Relaxed point defects in Ca2ZnGeSi2Al2 (P3m1)

Each is one defect in a periodic cell, named by the atoms that it adds and removes. Nearby atoms may have rearranged, and its site needn't be the most stable one. Unless it was free, the lattice is the bulk crystal's, which may come from another functional.

One Ca vacancy (Al14Ca13Ge7Si14Zn7), relaxed in r2SCAN:
55
Lattice="-2.0875 -10.847 0 10.4375 3.6157 0 -4.175 -7.2313 11.3377" pbc="T T T"
Zn 2.078 -8.45 0.038
Ge 2.087 -6.056 0.041
Ge -0.028 -2.396 0.044
Ge 4.2 -2.394 0.046
Zn 6.277 -1.207 0.033
Zn 8.344 2.425 0.032
Ca -2.092 -10.851 2.146
Ca -0.003 -7.247 2.13
Ca 4.177 -7.226 2.136
Ca 2.08 -3.606 2.104
Ca 6.268 -3.612 2.137
Ca 4.171 -0.017 2.144
Ca 8.355 0.013 2.143
Si -0.001 -4.832 3.949
Si 4.167 -4.812 3.949
Si -0.007 -12.051 3.993
Si -2.089 -8.442 3.992
Si 2.096 -8.439 3.958
Si 6.264 -8.432 4.003
Si 6.266 -1.204 3.998
Al 0.011 -9.636 4.743
Al 4.179 -9.634 4.729
Al -2.08 -6.035 4.724
Al 2.088 -6.028 4.7
Al 6.246 -6.017 4.743
Al -0.001 -2.428 4.737
Al 4.165 -2.41 4.72
Al -0.001 -4.802 6.55
Al 4.189 -4.831 6.55
Al -0.024 -12.039 6.607
Al -2.093 -8.461 6.61
Al 2.066 -8.449 6.555
Al 6.281 -8.425 6.614
Al 6.263 -1.205 6.584
Si -2.088 -13.254 7.304
Si -0.011 -9.645 7.308
Si 4.167 -9.638 7.298
Si -2.081 -6.026 7.292
Si 2.086 -6.027 7.27
Si 6.263 -6.028 7.307
Si 4.171 -2.417 7.288
Ca -4.15 -14.437 9.165
Ca -0.025 -14.446 9.166
Ca 2.048 -10.84 9.165
Ca -0.003 -7.26 9.167
Ca 4.2 -7.22 9.168
Ca 6.271 -3.649 9.164
Ge -4.184 -16.897 11.319
Ge 2.07 -13.24 11.319
Zn 4.173 -12.054 11.32
Zn -4.133 -12.029 11.308
Zn -0.045 -12.025 11.308
Ge 4.196 -9.637 11.321
Zn -2.091 -8.486 11.302
Ge 2.088 -6.028 11.329

One Zn vacancy (Al14Ca14Ge7Si14Zn6), relaxed in r2SCAN:
55
Lattice="-2.0875 -10.847 0 10.4375 3.6157 0 -4.175 -7.2313 11.3377" pbc="T T T"
Zn 2.06 -8.459 0.012
Ge 2.085 -6.028 0.007
Zn -0.037 -4.829 0.012
Zn 4.2 -4.848 0.013
Ge -0.001 -2.407 0.008
Ge 4.177 -2.411 0.008
Zn 2.097 -1.169 0.011
Zn 6.295 -1.216 0.018
Ge 6.261 1.206 0.008
Zn 8.343 2.446 0.013
Ca -2.087 -10.777 2.08
Ca -0.062 -7.268 2.077
Ca 4.175 -7.222 2.128
Ca 6.326 -3.654 2.076
Ca 2.087 -3.615 2.124
Ca 4.164 -0.003 2.125
Ca 8.36 -0.001 2.125
Si -0.009 -12.05 3.978
Si -2.086 -8.438 3.998
Si 2.082 -8.433 3.972
Si 6.268 -8.432 3.975
Si 0.001 -4.829 3.975
Si 4.182 -4.815 3.976
Si 6.262 -1.211 3.953
Al 0.005 -9.644 4.726
Al 4.175 -9.645 4.701
Al -2.091 -6.021 4.712
Al 2.092 -6.025 4.712
Al 6.26 -6.027 4.726
Al -0.003 -2.415 4.717
Al 4.176 -2.405 4.705
Al 6.261 -1.205 6.54
Al -0.006 -12.056 6.569
Al -2.083 -8.438 6.579
Al 2.088 -8.438 6.563
Al 6.262 -8.434 6.566
Al -0.001 -4.822 6.565
Al 4.178 -4.817 6.566
Si -2.097 -13.263 7.3
Si 0.009 -9.649 7.304
Si 4.175 -9.646 7.277
Si -2.092 -6.023 7.285
Si 2.09 -6.026 7.292
Si 6.264 -6.019 7.304
Si 4.177 -2.406 7.281
Ca -4.225 -14.49 9.23
Ca 0.002 -14.456 9.187
Ca 2.137 -10.876 9.232
Ca -2.087 -10.849 9.194
Ca -0.006 -7.233 9.189
Ca 4.18 -7.238 9.189
Ca 6.262 -3.558 9.231
Ge -4.244 -16.832 11.328
Ge 2.156 -13.22 11.329
Ge 4.174 -9.72 11.327

One Al vacancy (Al13Ca14Ge7Si14Zn7), relaxed in r2SCAN:
55
Lattice="-2.0875 -10.847 0 10.4375 3.6157 0 -4.175 -7.2313 11.3377" pbc="T T T"
Ge 0.011 -9.645 0
Zn 2.092 -8.438 0.021
Ge 2.087 -6.025 0.002
Zn 0.001 -4.816 0.016
Zn 4.172 -4.823 0.023
Ge 0 -2.411 0.029
Ge 4.18 -2.412 0.027
Zn 6.264 -1.2 0.019
Zn 8.35 2.409 0.022
Zn 8.351 -4.821 0.111
Zn 2.093 -1.207 0.061
Ca -2.093 -10.86 2.15
Ca 0.013 -7.223 2.143
Ca 6.252 -3.611 2.142
Ca 4.181 -7.232 2.166
Ca 2.088 -3.625 2.175
Ca 4.181 0.006 2.17
Ca 8.352 -0.004 2.166
Si -2.085 -8.438 3.852
Si 0.011 -12.041 4.001
Si 2.081 -8.443 4.009
Si 6.262 -8.426 4.01
Si -0.018 -4.824 4.008
Si 4.186 -4.837 4.005
Si 6.278 -1.214 4.009
Al -2.079 -13.25 4.737
Al 4.177 -9.645 4.742
Al 2.078 -6.024 4.738
Al 4.182 -2.422 4.732
Al -0.064 -9.605 4.772
Al -2.086 -6.11 4.775
Al 6.333 -5.987 4.778
Al 0.05 -12.003 6.597
Al 2.056 -8.462 6.6
Al 6.253 -8.394 6.599
Al 4.194 -4.885 6.595
Al -0.067 -4.799 6.598
Al 6.301 -1.214 6.603
Si -2.064 -13.22 7.291
Si -0.046 -9.61 7.28
Si 4.173 -9.64 7.296
Si -2.093 -6.078 7.283
Si 2.047 -6.02 7.29
Si 6.314 -5.998 7.283
Si 4.194 -2.445 7.29
Ca -0.037 -7.257 9.15
Ca 4.181 -7.216 9.139
Ca -4.171 -14.474 9.153
Ca -0.002 -14.462 9.161
Ca -2.087 -10.798 9.156
Ca 2.08 -10.85 9.153
Ca 6.303 -3.635 9.165
Ge 2.08 -13.263 11.315
Ge 4.176 -9.631 11.312
Ge 2.089 -6.026 11.333

One Ge vacancy (Al14Ca14Ge6Si14Zn7), relaxed in r2SCAN:
55
Lattice="-2.0875 -10.847 0 10.4375 3.6157 0 -4.175 -7.2313 11.3377" pbc="T T T"
Zn 1.974 -8.519 0.032
Ge 2.072 -6.075 0.012
Ge 6.313 -6.013 0.007
Zn 8.477 -4.876 0.027
Zn 4.174 -4.821 0.004
Ge 4.142 -2.374 0.006
Ge 8.427 -2.435 0.007
Ge -0.015 -2.333 0.01
Zn 2.075 -1.067 0.045
Ge 6.207 1.15 0.011
Zn 8.284 2.422 0.007
Ca -2.152 -10.867 2.188
Ca 0.004 -7.157 2.189
Ca 4.159 -7.244 2.153
Ca 2.078 -3.601 2.157
Ca 6.286 -3.622 2.157
Ca 4.247 -0.051 2.191
Ca 8.353 -0.005 2.158
Si 0 -12.041 3.965
Si -2.077 -8.431 4
Si 2.08 -8.446 3.971
Si 6.249 -8.44 3.997
Si -0.006 -4.812 4.028
Si 4.174 -4.821 3.972
Si 6.285 -1.222 4.03
Al -2.087 -13.244 4.723
Al 0.003 -9.644 4.717
Al 4.169 -9.647 4.725
Al 2.092 -6.03 4.714
Al 6.258 -6.023 4.713
Al 4.171 -2.415 4.714
Al -2.076 -6.033 4.764
Al 4.175 -4.823 6.548
Al 0 -12.046 6.559
Al -2.079 -8.436 6.587
Al 2.086 -8.441 6.56
Al 6.258 -8.435 6.565
Al 0 -4.817 6.597
Al 6.266 -1.214 6.598
Si -2.081 -13.241 7.276
Si 0.007 -9.65 7.276
Si 4.169 -9.64 7.277
Si 2.096 -6.031 7.268
Si 6.263 -6.025 7.267
Si 4.159 -2.415 7.269
Si -2.083 -6.033 7.374
Ca -4.165 -14.387 9.13
Ca 0.065 -7.278 9.135
Ca 6.191 -3.646 9.132
Ca -0.02 -14.48 9.162
Ca 2.109 -10.858 9.161
Ca -2.092 -10.823 9.162
Ca 4.178 -7.231 9.156
Zn -4.132 -11.999 11.33
Zn 2.115 -8.501 11.335

One Si vacancy (Al14Ca14Ge7Si13Zn7), relaxed in r2SCAN:
55
Lattice="-2.0875 -10.847 0 10.4375 3.6157 0 -4.175 -7.2313 11.3377" pbc="T T T"
Ge 0.007 -9.641 0.005
Zn 2.087 -8.425 0.016
Ge 2.084 -6.02 0.021
Ge 6.27 -6.028 0.011
Zn -0.009 -4.826 0.017
Zn 8.361 -4.829 0.016
Ge -0.002 -2.414 0.004
Ge 8.349 -2.418 0.015
Ge 6.259 1.212 0.003
Zn 8.35 2.411 0.009
Ca -2.077 -10.851 2.12
Ca 0.003 -7.236 2.134
Ca 4.17 -7.223 2.118
Ca 2.09 -3.606 2.109
Ca 6.269 -3.624 2.11
Ca 4.172 0 2.111
Ca 8.34 -0.004 2.113
Si 0.002 -12 4.023
Si -2.039 -8.466 4.032
Si 2.039 -8.47 4.035
Si 6.242 -8.435 3.979
Si 0.011 -4.803 3.979
Si 4.174 -4.816 3.987
Si 6.265 -1.227 3.971
Al -2.101 -13.244 4.725
Al 4.171 -9.663 4.725
Al -2.07 -6.021 4.723
Al 2.081 -6.022 4.727
Al 6.261 -6.033 4.727
Al 4.179 -2.408 4.733
Al -0.001 -9.645 4.971
Al 0.006 -12.12 6.549
Al 6.245 -8.446 6.543
Al 0.002 -4.797 6.543
Al 6.278 -1.218 6.543
Al -2.156 -8.401 6.551
Al 2.155 -8.396 6.553
Al 4.175 -4.817 6.552
Si -2.107 -13.24 7.285
Si 4.177 -9.672 7.285
Si -2.065 -6.01 7.282
Si 2.075 -6.001 7.282
Si 6.248 -6.049 7.282
Si 4.2 -2.405 7.288
Ca -4.174 -14.461 9.19
Ca -0.004 -14.443 9.188
Ca -2.145 -10.875 9.208
Ca 2.143 -10.881 9.211
Ca 0.004 -7.165 9.205
Ca 4.16 -7.243 9.187
Ca 6.28 -3.623 9.185
Ge 0.001 -9.642 11.153
Zn 0.002 -12.052 11.294
Zn -2.087 -8.437 11.286
Zn 2.087 -8.435 11.287
